Relaxed crystal structures

Fe7Pd6 (Pbam), relaxed in r2SCAN:
{"group": "Pbam", "cell": {"a": 7.913, "b": 9.075, "c": 4.894}, "sites": [["Fe", "2a", 0, 0, 0], ["Fe", "4g", 0.0856, 0.259, 0], ["Fe", "8i", 0.1629, 0.8154, 0.2549], ["Pd", "4g", 0.1682, 0.5459, 0], ["Pd", "4h", 0.0461, 0.3674, 0.5], ["Pd", "4h", 0.1517, 0.0825, 0.5]]}

Fe7Rh6 (R-3), relaxed in r2SCAN:
{"group": "R-3", "cell": {"a": 15.206, "c": 5.169}, "sites": [["Fe", "3a", 0, 0, 0], ["Fe", "3b", 0, 0, 0.5], ["Fe", "18f", 0.0769, 0.3079, 0.4992], ["Fe", "18f", 0.1572, 0.6166, 0.5043], ["Rh", "18f", 0.0772, 0.3077, -0.0015], ["Rh", "18f", 0.154, 0.6155, 0.0019]]}

Fe7Rh6 (R-3), relaxed in r2SCAN:
{"group": "R-3", "cell": {"a": 9.609, "c": 6.467}, "sites": [["Fe", "3a", 0, 0, 0], ["Fe", "18f", 0.0831, 0.3142, 0.0075], ["Rh", "18f", 0.153, 0.6202, -0.0112]]}
